Relaxed structures from a DFT study of these cases, among others:
- the reaction Al(OCH3)2* + F* + CH3OH(g) → Al(OCH3)3* + HF(g) at a top Al atom (originally bonded to 3 F and 3 O) on fluorinated α-Al2O3(0001), with 10.2 F per nm²
- the reaction Al(OCH3)3* → Al vacancy + Al(OCH3)3(g) at a top Al atom (originally bonded to 3 F and 3 O) on fluorinated α-Al2O3(0001), with 10.2 F per nm²
- the reaction Al* + 3 F* → Al vacancy + AlF3(g) at a top Al atom (originally bonded to 3 F and 3 O) on fluorinated α-Al2O3(0001), with 10.2 F per nm²
- the reaction Al* + 3 F* + 3 CH3OH(g) → Al vacancy + Al(OCH3)3(g) + 3 HF(g) at a top Al atom (originally bonded to 3 F and 3 O) on fluorinated α-Al2O3(0001), with 10.2 F per nm²
- gaseous Al(OCH3)3
- the reaction Al(OCH3)2* + F* + Si(CH3)3(OCH3)(g) → Al(OCH3)3* + SiF(CH3)3(g) at a top Al atom (originally bonded to 3 F and 3 O) on fluorinated α-Al2O3(0001), with 10.2 F per nm²
- the reaction Al* + 3 F* + 3 Si(CH3)3(OCH3)(g) → Al vacancy + Al(OCH3)3(g) + 3 SiF(CH3)3(g) at a top Al atom (originally bonded to 3 F and 3 O) on fluorinated α-Al2O3(0001), with 10.2 F per nm²
- a top Al atom (originally bonded to 3 F and 3 O) carrying 2 OCH3 (the surface has 2 F fewer) on fluorinated α-Al2O3(0001), with 10.2 F per nm²

They can include metastable forms and reference structures, such as a clean host or a free molecule. Learned potentials proposed many of the starting structures, and made any amorphous part.

A slab (Al56C3F25H9O73), relaxed in r2SCAN+rVV10 with the first 42 atoms held:
166
Lattice="12.5758 0 0 -6.2879 10.891 0 0 0 30" pbc="T T F"
F 8.126 1.446 6.001
F 3.639 3.002 6.001
F -0.848 4.56 6
F 7.23 6.113 6.001
F 2.74 7.672 6
F -1.755 9.225 6
F 6.331 10.783 6
Al 0.031 0.167 7.603
Al 8.114 1.724 7.604
Al 3.624 3.28 7.603
Al -0.867 4.836 7.604
Al 7.217 6.391 7.604
Al 2.726 7.947 7.604
Al -1.766 9.503 7.603
F 8.436 0.029 8.319
F 3.944 1.584 8.319
F -0.547 3.14 8.318
F 7.538 4.697 8.318
F 3.046 6.253 8.318
F -1.445 7.808 8.318
F 6.639 9.364 8.318
O 11.106 0.622 8.385
O 1.325 1.072 8.357
O 6.614 2.178 8.385
O 9.409 2.628 8.357
O 2.123 3.734 8.385
O 4.918 4.184 8.357
O -2.368 5.29 8.385
O 0.427 5.74 8.357
O 5.716 6.846 8.385
O -4.065 7.295 8.357
O 1.225 8.402 8.385
O 4.02 8.852 8.357
O -3.267 9.957 8.384
O -0.472 10.407 8.357
Al 5.508 1.033 9.221
Al 1.017 2.589 9.221
Al 9.102 4.145 9.221
Al 4.61 5.701 9.221
Al 0.118 7.257 9.221
Al -4.372 8.813 9.221
Al 3.712 10.369 9.221
Al 2.663 0.469 9.549
Al 10.753 2.028 9.532
Al 1.768 5.138 9.54
Al -2.729 6.695 9.543
Al 5.361 8.252 9.537
Al 0.866 9.805 9.542
Al 6.247 3.577 9.552
O 4.292 0.109 10.489
O 6.805 0.522 10.495
O 9.615 0.905 10.451
O -0.205 1.677 10.45
O 2.335 2.082 10.494
O 5.107 2.449 10.493
O 7.879 3.22 10.466
O 10.405 3.642 10.485
O 0.632 4.017 10.468
O 3.394 4.769 10.478
O 5.914 5.183 10.487
O 8.71 5.568 10.465
O -1.1 6.337 10.468
O 1.424 6.749 10.482
O 4.222 7.118 10.453
O 6.989 7.89 10.453
O -3.065 8.311 10.498
O -0.272 8.687 10.479
O 2.492 9.446 10.453
O 5.015 9.866 10.476
O -4.753 10.239 10.474
Al 0.006 0.019 11.307
Al 8.106 1.56 11.268
Al 3.596 3.121 11.335
Al -0.887 4.68 11.293
Al 7.196 6.241 11.284
Al 2.718 7.789 11.274
Al -1.784 9.346 11.318
Al 0.881 2.603 11.806
Al 8.97 4.15 11.817
Al 4.481 5.679 11.815
Al -0.013 7.248 11.818
Al -4.498 8.824 11.829
Al 3.602 10.367 11.803
Al 5.363 1.032 11.855
O 8.379 0.142 12.604
O 11.161 0.508 12.625
O 1.069 0.968 12.597
O 6.659 2.078 12.644
O 9.197 2.491 12.635
O -0.626 3.259 12.644
O 2.192 3.596 12.642
O -2.318 5.189 12.628
O 0.213 5.592 12.648
O 2.968 6.353 12.632
O 5.764 6.725 12.591
O 8.296 7.157 12.64
O 1.275 8.291 12.613
O 3.791 8.703 12.616
O 6.541 9.471 12.593
O 4.705 4.01 12.677
O 7.464 4.805 12.654
O -1.514 7.918 12.663
O -3.177 9.87 12.669
O -0.706 10.277 12.728
O 3.884 1.626 12.787
Al 5.42 8.355 13.529
Al 0.976 9.902 13.536
Al 2.539 0.543 13.602
Al 10.833 2.11 13.566
Al 6.33 3.689 13.602
Al 1.849 5.214 13.562
Al -2.664 6.8 13.592
Al 8.02 1.585 13.838
Al -1.011 4.669 13.883
Al 7.074 6.243 13.867
Al 2.577 7.773 13.862
Al -1.888 9.324 13.933
Al 6.221 10.863 13.948
Al 3.531 3.064 13.98
O 6.978 0.405 14.659
O 10.455 3.532 14.726
O 3.179 4.653 14.742
O 5.966 5.117 14.727
O 1.483 6.628 14.722
F 4.14 7.258 14.743
O 6.724 7.747 14.694
O -3.027 8.204 14.741
O 2.28 9.283 14.741
O 5.041 9.739 14.708
O -4.793 10.393 14.716
F 9.556 1.017 14.775
O -0.448 1.526 14.759
O 2.36 1.97 14.776
O 7.674 3.073 14.765
F 0.548 4.108 14.818
F 8.639 5.684 14.801
O -1.317 6.178 14.768
F -0.318 8.755 14.817
O 4.997 2.572 15.197
O -2.014 10.735 15.197
Al -4.606 8.759 15.405
Al 0.843 2.403 15.517
Al 8.964 3.996 15.503
Al 4.456 5.613 15.471
Al -0.012 7.075 15.504
Al 3.563 10.209 15.482
Al 5.695 0.928 15.655
C 4.83 3.188 16.549
C -2.606 10.466 16.545
H -3.644 10.763 16.532
H 3.836 3.616 16.63
H 5.636 3.9 16.713
H -2.476 9.417 16.789
F 0.907 2.654 17.133
F 8.897 4.228 17.117
F 4.377 6.031 17.055
F -0.045 7.356 17.115
F -4.713 8.662 17.051
F 3.535 10.497 17.089
H 4.214 0.169 17.284
O 6.188 0.879 17.276
H 4.929 2.425 17.317
H 0.963 9.962 17.306
C 0.488 10.683 17.979
H -0.271 10.153 18.563
H 7.539 0.175 18.655

A slab (Al56C3F25H9O73), relaxed in r2SCAN+rVV10 with the first 42 atoms held:
166
Lattice="12.5758 0 0 -6.2879 10.891 0 0 0 30" pbc="T T F"
F 8.126 1.446 6.001
F 3.639 3.002 6.001
F -0.848 4.56 6
F 7.23 6.113 6.001
F 2.74 7.672 6
F -1.755 9.225 6
F 6.331 10.783 6
Al 0.031 0.167 7.603
Al 8.114 1.724 7.604
Al 3.624 3.28 7.603
Al -0.867 4.836 7.604
Al 7.217 6.391 7.604
Al 2.726 7.947 7.604
Al -1.766 9.503 7.603
F 8.436 0.029 8.319
F 3.944 1.584 8.319
F -0.547 3.14 8.318
F 7.538 4.697 8.318
F 3.046 6.253 8.318
F -1.445 7.808 8.318
F 6.639 9.364 8.318
O 11.106 0.622 8.385
O 1.325 1.072 8.357
O 6.614 2.178 8.385
O 9.409 2.628 8.357
O 2.123 3.734 8.385
O 4.918 4.184 8.357
O -2.368 5.29 8.385
O 0.427 5.74 8.357
O 5.716 6.846 8.385
O -4.065 7.295 8.357
O 1.225 8.402 8.385
O 4.02 8.852 8.357
O -3.267 9.957 8.384
O -0.472 10.407 8.357
Al 5.508 1.033 9.221
Al 1.017 2.589 9.221
Al 9.102 4.145 9.221
Al 4.61 5.701 9.221
Al 0.118 7.257 9.221
Al -4.372 8.813 9.221
Al 3.712 10.369 9.221
Al 10.753 2.028 9.532
Al 1.768 5.138 9.54
Al -2.729 6.695 9.544
Al 5.361 8.252 9.538
Al 0.866 9.805 9.541
Al 2.663 0.469 9.55
Al 6.248 3.577 9.552
O 9.617 0.905 10.45
O 4.291 0.108 10.489
O 6.805 0.521 10.492
O -0.205 1.677 10.451
O 2.333 2.082 10.493
O 5.106 2.45 10.49
O 7.88 3.221 10.465
O 10.405 3.643 10.485
O 0.631 4.017 10.468
O 3.394 4.769 10.478
O 5.914 5.184 10.489
O 8.71 5.569 10.466
O -1.101 6.337 10.468
O 1.424 6.748 10.481
O 4.223 7.118 10.453
O 6.988 7.89 10.456
O -3.066 8.312 10.5
O -0.273 8.686 10.478
O 2.493 9.445 10.452
O 5.016 9.866 10.477
O -4.753 10.238 10.477
Al 0.006 0.02 11.311
Al 8.106 1.559 11.265
Al 3.596 3.121 11.331
Al -0.888 4.68 11.293
Al 7.197 6.241 11.288
Al 2.718 7.789 11.273
Al -1.783 9.346 11.32
Al 0.88 2.604 11.805
Al 8.97 4.15 11.817
Al 4.482 5.68 11.815
Al -0.014 7.248 11.817
Al -4.498 8.824 11.832
Al 3.605 10.366 11.803
Al 5.364 1.031 11.854
O 8.382 0.142 12.596
O 11.162 0.508 12.629
O 1.066 0.97 12.598
O 6.661 2.081 12.634
O 9.199 2.492 12.634
O -0.627 3.259 12.646
O 2.191 3.596 12.64
O -2.319 5.189 12.629
O 0.212 5.592 12.646
O 2.969 6.353 12.631
O 5.763 6.724 12.598
O 8.295 7.158 12.645
O 1.276 8.289 12.607
O 3.793 8.702 12.617
O 6.542 9.472 12.602
O 4.706 4.009 12.675
O 7.464 4.806 12.657
O -1.515 7.918 12.664
O -3.177 9.871 12.676
O -0.708 10.273 12.722
O 3.881 1.625 12.781
Al 5.418 8.358 13.536
Al 0.978 9.902 13.528
Al 2.534 0.546 13.596
Al 10.833 2.11 13.568
Al 6.33 3.686 13.599
Al 1.849 5.214 13.558
Al -2.664 6.801 13.594
Al 8.022 1.584 13.83
Al -1.013 4.67 13.884
Al 7.073 6.241 13.873
Al 2.576 7.773 13.86
Al -1.882 9.324 13.938
Al 3.531 3.063 13.973
Al 6.219 10.863 13.959
O 6.972 0.407 14.63
O 10.453 3.533 14.73
O 3.181 4.654 14.736
O 5.969 5.108 14.737
O 1.484 6.626 14.719
O 6.724 7.747 14.702
O -3.027 8.206 14.744
O 2.276 9.282 14.733
O 5.034 9.742 14.718
O -4.787 10.402 14.727
F 9.554 1.016 14.777
O -0.447 1.529 14.765
O 2.362 1.971 14.773
O 7.671 3.068 14.759
F 0.548 4.11 14.817
F 8.637 5.681 14.809
O -1.317 6.178 14.768
F 4.138 7.26 14.751
F -0.314 8.745 14.816
O 4.986 2.558 15.184
O -1.977 10.724 15.221
Al -4.606 8.765 15.407
Al 0.848 2.409 15.516
Al 8.958 3.99 15.502
Al 4.458 5.615 15.463
Al -0.008 7.07 15.506
Al 3.546 10.206 15.493
Al 5.728 0.924 15.668
C 4.78 3.118 16.544
H 3.867 3.703 16.57
C -2.544 10.443 16.569
H -3.556 10.823 16.609
H 5.663 3.68 16.84
H -2.497 9.378 16.769
F 0.929 2.676 17.129
F 8.869 4.2 17.12
F 4.39 5.989 17.058
F -0.038 7.314 17.122
F -4.713 8.686 17.054
F 3.494 10.474 17.102
O 6.389 0.85 17.196
H 4.357 0.049 17.318
H 4.623 2.312 17.258
C 6.418 1.078 18.576
H 6.516 2.146 18.798
H 7.275 0.561 19.007
H 5.511 0.703 19.07

A slab (Al56C3F25H9O73), relaxed in r2SCAN+rVV10 with the first 42 atoms held:
166
Lattice="12.5758 0 0 -6.2879 10.891 0 0 0 30" pbc="T T F"
F 8.126 1.446 6.001
F 3.639 3.002 6.001
F -0.848 4.56 6
F 7.23 6.113 6.001
F 2.74 7.672 6
F -1.755 9.225 6
F 6.331 10.783 6
Al 0.031 0.167 7.603
Al 8.114 1.724 7.604
Al 3.624 3.28 7.603
Al -0.867 4.836 7.604
Al 7.217 6.391 7.604
Al 2.726 7.947 7.604
Al -1.766 9.503 7.603
F 8.436 0.029 8.319
F 3.944 1.584 8.319
F -0.547 3.14 8.318
F 7.538 4.697 8.318
F 3.046 6.253 8.318
F -1.445 7.808 8.318
F 6.639 9.364 8.318
O 11.106 0.622 8.385
O 1.325 1.072 8.357
O 6.614 2.178 8.385
O 9.409 2.628 8.357
O 2.123 3.734 8.385
O 4.918 4.184 8.357
O -2.368 5.29 8.385
O 0.427 5.74 8.357
O 5.716 6.846 8.385
O -4.065 7.295 8.357
O 1.225 8.402 8.385
O 4.02 8.852 8.357
O -3.267 9.957 8.384
O -0.472 10.407 8.357
Al 5.508 1.033 9.221
Al 1.017 2.589 9.221
Al 9.102 4.145 9.221
Al 4.61 5.701 9.221
Al 0.118 7.257 9.221
Al -4.372 8.813 9.221
Al 3.712 10.369 9.221
Al 2.663 0.469 9.549
Al 10.753 2.028 9.532
Al 1.768 5.138 9.54
Al -2.729 6.695 9.544
Al 5.361 8.251 9.538
Al 0.866 9.805 9.541
Al 6.247 3.577 9.552
O 9.617 0.905 10.449
O 4.291 0.109 10.488
O 6.806 0.521 10.492
O -0.205 1.678 10.451
O 2.333 2.082 10.493
O 5.106 2.45 10.491
O 7.88 3.222 10.464
O 10.406 3.643 10.485
O 0.632 4.018 10.469
O 3.393 4.769 10.478
O 5.914 5.184 10.489
O 8.71 5.569 10.467
O -1.1 6.336 10.469
O 1.424 6.748 10.482
O 4.222 7.118 10.454
O 6.988 7.889 10.456
O -3.066 8.312 10.5
O -0.272 8.686 10.477
O 2.493 9.445 10.452
O 5.016 9.865 10.477
O -4.753 10.238 10.476
Al 0.006 0.02 11.309
Al 8.106 1.559 11.263
Al 3.596 3.121 11.332
Al -0.887 4.68 11.295
Al 7.196 6.241 11.288
Al 2.718 7.789 11.274
Al -1.783 9.347 11.318
Al 0.88 2.604 11.805
Al 8.97 4.151 11.816
Al 4.481 5.68 11.815
Al -0.013 7.248 11.818
Al -4.498 8.823 11.831
Al 3.604 10.366 11.802
Al 5.363 1.032 11.853
O 8.381 0.142 12.595
O 11.162 0.507 12.625
O 1.066 0.969 12.598
O 6.66 2.082 12.632
O 9.199 2.492 12.633
O -0.627 3.259 12.647
O 2.191 3.596 12.642
O -2.319 5.189 12.63
O 0.212 5.591 12.649
O 2.969 6.354 12.634
O 5.762 6.723 12.599
O 8.295 7.157 12.644
O 1.276 8.29 12.61
O 3.793 8.702 12.618
O 6.543 9.471 12.601
O 4.705 4.009 12.677
O 7.463 4.806 12.656
O -1.514 7.918 12.661
O -3.178 9.872 12.674
O -0.708 10.274 12.719
O 3.881 1.625 12.782
Al 5.419 8.357 13.534
Al 0.978 9.903 13.528
Al 2.534 0.545 13.597
Al 10.832 2.109 13.566
Al 6.329 3.686 13.599
Al 1.848 5.215 13.562
Al -2.663 6.801 13.593
Al 8.021 1.585 13.828
Al -1.012 4.669 13.887
Al 7.074 6.241 13.873
Al 2.576 7.775 13.863
Al -1.882 9.325 13.933
Al 3.529 3.063 13.974
Al 6.219 10.86 13.955
O 6.972 0.408 14.629
O 10.452 3.531 14.731
O 3.18 4.654 14.739
O 5.969 5.108 14.737
O 1.483 6.629 14.724
O 6.724 7.746 14.701
O -3.024 8.206 14.74
O 2.279 9.285 14.737
O 5.036 9.741 14.716
O -4.787 10.4 14.727
F 9.553 1.019 14.771
O -0.451 1.525 14.76
O 2.36 1.97 14.774
O 7.669 3.068 14.758
F 0.547 4.104 14.826
F 8.638 5.681 14.809
O -1.315 6.18 14.77
F 4.139 7.26 14.754
F -0.312 8.752 14.805
O 4.986 2.558 15.184
O -1.98 10.724 15.217
Al -4.602 8.761 15.406
Al 0.843 2.396 15.518
Al 8.957 3.989 15.502
Al 4.459 5.615 15.464
Al -0.011 7.082 15.504
Al 3.552 10.215 15.491
Al 5.726 0.922 15.667
C 4.783 3.117 16.545
H 3.872 3.705 16.572
C -2.546 10.445 16.566
H -3.558 10.826 16.606
H 5.668 3.676 16.841
H -2.499 9.38 16.767
F 0.907 2.617 17.139
F 8.856 4.19 17.12
F 4.391 5.986 17.06
F -0.056 7.37 17.113
F -4.692 8.66 17.053
F 3.529 10.518 17.095
O 6.388 0.84 17.195
H 4.356 0.051 17.314
H 4.622 2.311 17.258
C 6.4 1.067 18.576
H 6.532 2.13 18.8
H 7.231 0.518 19.021
H 5.472 0.725 19.054

A slab (Al56C3F25H9O73), relaxed in r2SCAN+rVV10 with the first 42 atoms held:
166
Lattice="12.5758 0 0 -6.2879 10.891 0 0 0 30" pbc="T T F"
F 8.126 1.446 6.001
F 3.639 3.002 6.001
F -0.848 4.56 6
F 7.23 6.113 6.001
F 2.74 7.672 6
F -1.755 9.225 6
F 6.331 10.783 6
Al 0.031 0.167 7.603
Al 8.114 1.724 7.604
Al 3.624 3.28 7.603
Al -0.867 4.836 7.604
Al 7.217 6.391 7.604
Al 2.726 7.947 7.604
Al -1.766 9.503 7.603
F 8.436 0.029 8.319
F 3.944 1.584 8.319
F -0.547 3.14 8.318
F 7.538 4.697 8.318
F 3.046 6.253 8.318
F -1.445 7.808 8.318
F 6.639 9.364 8.318
O 11.106 0.622 8.385
O 1.325 1.072 8.357
O 6.614 2.178 8.385
O 9.409 2.628 8.357
O 2.123 3.734 8.385
O 4.918 4.184 8.357
O -2.368 5.29 8.385
O 0.427 5.74 8.357
O 5.716 6.846 8.385
O -4.065 7.295 8.357
O 1.225 8.402 8.385
O 4.02 8.852 8.357
O -3.267 9.957 8.384
O -0.472 10.407 8.357
Al 5.508 1.033 9.221
Al 1.017 2.589 9.221
Al 9.102 4.145 9.221
Al 4.61 5.701 9.221
Al 0.118 7.257 9.221
Al -4.372 8.813 9.221
Al 3.712 10.369 9.221
Al 2.67 0.474 9.545
Al 10.746 2.028 9.535
Al 1.767 5.135 9.545
Al -2.729 6.694 9.54
Al 5.364 8.249 9.533
Al 0.865 9.808 9.543
Al 6.25 3.58 9.551
O 4.3 0.113 10.479
O 6.814 0.52 10.493
O 9.608 0.903 10.464
O -0.203 1.675 10.46
O 2.325 2.09 10.491
O 5.119 2.452 10.49
O 7.874 3.225 10.461
O 10.412 3.64 10.483
O 0.624 4.016 10.48
O 3.384 4.778 10.468
O 5.915 5.197 10.478
O 8.714 5.568 10.471
O -1.1 6.334 10.475
O 1.421 6.75 10.496
O 4.224 7.124 10.46
O 6.993 7.89 10.45
O -3.055 8.305 10.479
O -0.265 8.684 10.482
O 2.494 9.439 10.466
O 5.016 9.858 10.47
O -4.749 10.243 10.461
Al 0.02 0.009 11.28
Al 8.082 1.569 11.295
Al 3.605 3.122 11.326
Al -0.896 4.681 11.301
Al 7.193 6.24 11.3
Al 2.722 7.781 11.289
Al -1.784 9.35 11.295
Al 0.893 2.597 11.811
Al 8.936 4.175 11.818
Al 4.493 5.687 11.812
Al -0.007 7.246 11.826
Al -4.476 8.811 11.81
Al 3.593 10.352 11.79
Al 5.362 1.047 11.876
O 8.389 0.142 12.643
O 11.187 0.483 12.58
O 1.085 0.976 12.647
O 9.183 2.528 12.605
O 4.688 4.052 12.63
O 2.982 6.37 12.646
O 5.774 6.737 12.607
O 8.309 7.161 12.624
O 1.287 8.296 12.643
O 3.802 8.706 12.645
O 6.57 9.466 12.577
O -3.169 9.846 12.607
O 3.837 1.666 12.707
O 6.689 2.045 12.674
O -0.638 3.232 12.688
O 2.167 3.615 12.659
O 7.432 4.803 12.651
O -2.31 5.155 12.65
O 0.21 5.583 12.665
O -1.498 7.908 12.672
O -0.665 10.283 12.718
Al 10.744 2.048 13.421
Al 5.473 8.336 13.525
Al 0.976 9.904 13.53
Al 1.861 5.241 13.558
Al -2.676 6.794 13.617
Al 2.637 0.525 13.661
Al 6.29 3.664 13.671
Al 8.056 1.63 13.918
Al 3.546 3.103 13.934
Al -1.032 4.658 13.906
Al 7.108 6.233 13.894
Al 2.615 7.79 13.896
Al -1.883 9.335 13.88
Al 6.28 10.834 13.883
F 7.014 0.396 14.717
O 9.633 1.135 14.746
F 8.716 5.701 14.673
O 1.486 6.658 14.728
O 6.793 7.768 14.715
O 5.096 9.72 14.667
O -4.788 10.436 14.744
F -2.23 10.827 14.741
O -0.486 1.507 14.765
O 2.402 2.019 14.837
F 5.082 2.744 14.751
O 7.69 3.119 14.798
O 3.162 4.653 14.764
O 5.979 5.147 14.751
O -1.3 6.177 14.784
F 4.143 7.239 14.83
O -2.983 8.23 14.751
O 2.298 9.318 14.797
O 10.502 3.511 14.908
F 0.561 4.117 14.858
F -0.322 8.831 14.85
Al 3.62 10.34 15.304
Al 0.863 2.431 15.434
Al -4.533 8.809 15.423
Al 4.47 5.548 15.504
Al -0.016 7.122 15.482
Al 8.865 4.004 15.767
Al 10.782 1.946 16.103
O 10.506 0.224 16.831
O -0.141 2.523 16.917
O 9.523 2.793 17.027
F 8.31 5.032 16.96
F 4.357 5.762 17.13
F 0.019 7.241 17.121
F -4.607 8.898 17.078
H 6.016 10.177 17.378
H -0.493 4.447 17.658
H 7.971 1.674 17.838
C 5.054 10.455 17.81
C -0.064 3.498 17.984
C 8.751 2.369 18.157
H 4.548 9.558 18.166
H 0.977 3.643 18.267
H 8.298 3.249 18.608
H 11.497 0.24 18.651
H -0.622 3.124 18.84
H 9.4 1.87 18.877

A slab (Al56C3F25H9O73), relaxed in r2SCAN+rVV10 with the first 42 atoms held:
166
Lattice="12.5758 0 0 -6.2879 10.891 0 0 0 30" pbc="T T F"
F 8.126 1.446 6.001
F 3.639 3.002 6.001
F -0.848 4.56 6
F 7.23 6.113 6.001
F 2.74 7.672 6
F -1.755 9.225 6
F 6.331 10.783 6
Al 0.031 0.167 7.603
Al 8.114 1.724 7.604
Al 3.624 3.28 7.603
Al -0.867 4.836 7.604
Al 7.217 6.391 7.604
Al 2.726 7.947 7.604
Al -1.766 9.503 7.603
F 8.436 0.029 8.319
F 3.944 1.584 8.319
F -0.547 3.14 8.318
F 7.538 4.697 8.318
F 3.046 6.253 8.318
F -1.445 7.808 8.318
F 6.639 9.364 8.318
O 11.106 0.622 8.385
O 1.325 1.072 8.357
O 6.614 2.178 8.385
O 9.409 2.628 8.357
O 2.123 3.734 8.385
O 4.918 4.184 8.357
O -2.368 5.29 8.385
O 0.427 5.74 8.357
O 5.716 6.846 8.385
O -4.065 7.295 8.357
O 1.225 8.402 8.385
O 4.02 8.852 8.357
O -3.267 9.957 8.384
O -0.472 10.407 8.357
Al 5.508 1.033 9.221
Al 1.017 2.589 9.221
Al 9.102 4.145 9.221
Al 4.61 5.701 9.221
Al 0.118 7.257 9.221
Al -4.372 8.813 9.221
Al 3.712 10.369 9.221
Al 2.67 0.474 9.545
Al 10.746 2.028 9.535
Al 1.767 5.135 9.545
Al -2.729 6.694 9.54
Al 5.364 8.249 9.533
Al 0.865 9.808 9.543
Al 6.25 3.58 9.551
O 4.3 0.113 10.478
O 6.814 0.52 10.493
O 9.608 0.903 10.464
O -0.203 1.675 10.46
O 2.325 2.09 10.491
O 5.119 2.452 10.49
O 7.874 3.225 10.462
O 10.412 3.64 10.483
O 0.624 4.016 10.48
O 3.384 4.778 10.468
O 5.915 5.197 10.478
O 8.714 5.568 10.471
O -1.1 6.334 10.475
O 1.421 6.75 10.496
O 4.224 7.124 10.46
O 6.993 7.89 10.45
O -3.055 8.305 10.479
O -0.265 8.684 10.482
O 2.494 9.439 10.467
O 5.016 9.858 10.47
O -4.749 10.243 10.461
Al 0.02 0.009 11.28
Al 8.082 1.569 11.295
Al 3.606 3.122 11.326
Al -0.896 4.681 11.301
Al 7.193 6.24 11.3
Al 2.722 7.781 11.29
Al -1.784 9.35 11.295
Al 0.893 2.597 11.811
Al 8.936 4.175 11.818
Al 4.493 5.687 11.812
Al -0.007 7.246 11.826
Al -4.476 8.811 11.81
Al 3.593 10.352 11.79
Al 5.362 1.047 11.876
O 8.389 0.142 12.643
O 11.187 0.483 12.58
O 1.085 0.976 12.646
O 9.183 2.528 12.605
O 4.688 4.052 12.63
O -2.31 5.155 12.65
O 2.982 6.37 12.646
O 5.774 6.737 12.607
O 8.309 7.161 12.624
O 1.287 8.296 12.643
O 3.802 8.705 12.645
O 6.57 9.466 12.577
O -3.169 9.846 12.607
O 3.837 1.666 12.707
O 6.689 2.045 12.674
O -0.638 3.232 12.688
O 2.167 3.615 12.659
O 7.432 4.803 12.651
O 0.21 5.582 12.665
O -1.498 7.908 12.672
O -0.665 10.283 12.718
Al 10.744 2.048 13.421
Al 5.473 8.336 13.526
Al 0.976 9.904 13.531
Al 1.86 5.241 13.558
Al -2.675 6.794 13.617
Al 2.637 0.525 13.661
Al 6.29 3.664 13.671
Al 8.056 1.63 13.918
Al 3.546 3.103 13.934
Al -1.032 4.658 13.906
Al 7.108 6.233 13.894
Al 2.615 7.79 13.896
Al -1.882 9.335 13.88
Al 6.28 10.834 13.883
F 7.014 0.396 14.718
O 9.633 1.134 14.746
F 8.716 5.701 14.673
O 1.486 6.658 14.728
O 6.793 7.768 14.715
O 5.096 9.72 14.668
O -4.788 10.436 14.743
F -2.23 10.826 14.741
O -0.486 1.507 14.765
O 2.402 2.019 14.837
F 5.082 2.744 14.751
O 7.69 3.119 14.798
O 3.162 4.653 14.764
O 5.979 5.147 14.751
O -1.3 6.177 14.784
F 4.143 7.239 14.831
O -2.982 8.23 14.751
O 2.298 9.318 14.797
O 10.502 3.511 14.908
F 0.562 4.117 14.858
F -0.322 8.831 14.85
Al 3.62 10.34 15.304
Al 0.863 2.431 15.434
Al -4.532 8.81 15.422
Al 4.47 5.547 15.504
Al -0.016 7.122 15.482
Al 8.865 4.004 15.767
Al 10.782 1.946 16.102
O 10.506 0.224 16.831
O -0.141 2.523 16.917
O 9.523 2.794 17.027
F 8.31 5.032 16.96
F 4.357 5.761 17.13
F 0.018 7.242 17.121
F -4.606 8.899 17.077
H 6.013 10.171 17.377
H -0.493 4.446 17.659
H 7.967 1.682 17.841
C 5.053 10.456 17.811
C -0.064 3.497 17.985
C 8.753 2.371 18.158
H 4.544 9.564 18.172
H 0.978 3.642 18.268
H 11.503 0.245 18.648
H 8.307 3.253 18.614
H -0.622 3.123 18.841
H 9.401 1.866 18.875
